Relaxed structures: Cu(001) on Zr-ended Zr2SnC(0001) (211 MAX structure)

The metal film is strained to fit the substrate, and the learned potential PET-MAD placed it. DFT then relaxed the substrate's upper half and the film's two nearest planes, with the rest of the film rigid.

The substrate's slab alone (20 C, 20 Sn and 40 Zr atoms), relaxed in r2SCAN+rVV10:
80
Lattice="-5.0483 2.9146 0 -8.4138 -14.5731 0 0 0 31.0869" pbc="T T F"
Sn -8.414 -12.629 5.5
Sn -10.097 -9.714 5.5
Sn -6.731 -9.714 5.5
Sn -8.414 -6.799 5.5
Sn -5.049 -6.799 5.5
Sn -6.731 -3.885 5.5
Sn -3.366 -3.885 5.5
Sn -5.049 -0.97 5.5
Sn -1.683 -0.97 5.5
Sn -3.366 1.945 5.5
Zr -11.779 -10.687 8.073
Zr -8.414 -10.687 8.073
Zr -10.096 -7.773 8.073
Zr -6.731 -7.773 8.073
Zr -8.414 -4.858 8.073
Zr -5.048 -4.858 8.073
Zr -6.731 -1.944 8.073
Zr -3.365 -1.944 8.073
Zr -5.048 0.971 8.073
Zr -1.683 0.971 8.073
C -10.097 -11.658 9.316
C -6.731 -11.658 9.316
C -8.414 -8.744 9.316
C -5.048 -8.744 9.316
C -6.731 -5.829 9.316
C -3.366 -5.829 9.316
C -5.048 -2.915 9.316
C -1.683 -2.914 9.316
C -3.366 0 9.316
C 0 0 9.316
Zr -8.414 -12.63 10.563
Zr -10.097 -9.715 10.563
Zr -6.731 -9.715 10.563
Zr -8.414 -6.801 10.563
Zr -5.048 -6.801 10.563
Zr -6.731 -3.886 10.563
Zr -3.365 -3.886 10.563
Zr -5.048 -0.972 10.563
Zr -1.683 -0.972 10.563
Zr -3.365 1.943 10.563
Sn -11.779 -10.687 12.969
Sn -8.414 -10.687 12.969
Sn -10.097 -7.772 12.969
Sn -6.731 -7.772 12.969
Sn -8.414 -4.858 12.969
Sn -5.048 -4.858 12.969
Sn -6.731 -1.943 12.969
Sn -3.365 -1.943 12.969
Sn -5.048 0.972 12.969
Sn -1.683 0.972 12.969
Zr -8.415 -12.634 15.391
Zr -10.098 -9.72 15.391
Zr -6.732 -9.72 15.391
Zr -8.415 -6.805 15.391
Zr -5.05 -6.805 15.391
Zr -6.733 -3.89 15.391
Zr -3.367 -3.89 15.391
Zr -5.05 -0.976 15.391
Zr -1.684 -0.976 15.391
Zr -3.367 1.939 15.391
C -10.098 -11.663 16.645
C -11.781 -8.748 16.645
C -8.415 -8.748 16.645
C -10.098 -5.834 16.645
C -6.733 -5.834 16.645
C -8.415 -2.919 16.645
C -5.05 -2.919 16.645
C -6.733 -0.004 16.645
C -3.367 -0.004 16.645
C -5.05 2.91 16.645
Zr -11.781 -10.691 17.868
Zr -8.415 -10.691 17.868
Zr -10.098 -7.777 17.868
Zr -6.733 -7.777 17.868
Zr -8.415 -4.862 17.868
Zr -5.05 -4.862 17.868
Zr -6.733 -1.947 17.868
Zr -3.367 -1.947 17.868
Zr -5.05 0.967 17.868
Zr -1.684 0.967 17.868

The strained film alone (60 Cu atoms), relaxed in r2SCAN+rVV10:
60
Lattice="-5.0483 2.9146 0 -8.4138 -14.5731 0 0 0 31.0869" pbc="T T F"
Cu -9.862 -13.151 20.222
Cu -7.169 -10.819 20.222
Cu -9.749 -10.625 20.222
Cu -12.33 -10.431 20.222
Cu -7.057 -8.293 20.222
Cu -9.637 -8.099 20.222
Cu -4.365 -5.962 20.222
Cu -6.945 -5.767 20.222
Cu -9.525 -5.573 20.222
Cu -4.252 -3.436 20.222
Cu -6.833 -3.241 20.222
Cu -1.56 -1.104 20.222
Cu -4.14 -0.91 20.222
Cu -6.72 -0.715 20.222
Cu -4.028 1.617 20.222
Cu -8.515 -11.985 21.917
Cu -11.095 -11.791 21.917
Cu -5.823 -9.653 21.917
Cu -8.403 -9.459 21.917
Cu -10.983 -9.265 21.917
Cu -5.711 -7.127 21.917
Cu -8.291 -6.933 21.917
Cu -3.018 -4.796 21.917
Cu -5.598 -4.601 21.917
Cu -8.179 -4.407 21.917
Cu -2.906 -2.27 21.917
Cu -5.486 -2.075 21.917
Cu -0.214 0.062 21.917
Cu -2.794 0.256 21.917
Cu -5.374 0.451 21.917
Cu -9.861 -13.151 23.671
Cu -7.168 -10.819 23.671
Cu -9.748 -10.625 23.671
Cu -12.329 -10.43 23.671
Cu -7.056 -8.293 23.671
Cu -9.636 -8.099 23.671
Cu -4.364 -5.961 23.671
Cu -6.944 -5.767 23.671
Cu -9.524 -5.573 23.671
Cu -4.251 -3.435 23.671
Cu -6.832 -3.241 23.671
Cu -1.559 -1.104 23.671
Cu -4.139 -0.909 23.671
Cu -6.719 -0.715 23.671
Cu -4.027 1.617 23.671
Cu -8.514 -11.985 25.451
Cu -11.095 -11.79 25.451
Cu -5.822 -9.653 25.451
Cu -8.402 -9.459 25.451
Cu -10.983 -9.265 25.451
Cu -5.71 -7.127 25.451
Cu -8.29 -6.933 25.451
Cu -3.017 -4.795 25.451
Cu -5.598 -4.601 25.451
Cu -8.178 -4.407 25.451
Cu -2.905 -2.269 25.451
Cu -5.486 -2.075 25.451
Cu -0.213 0.062 25.451
Cu -2.793 0.257 25.451
Cu -5.373 0.451 25.451
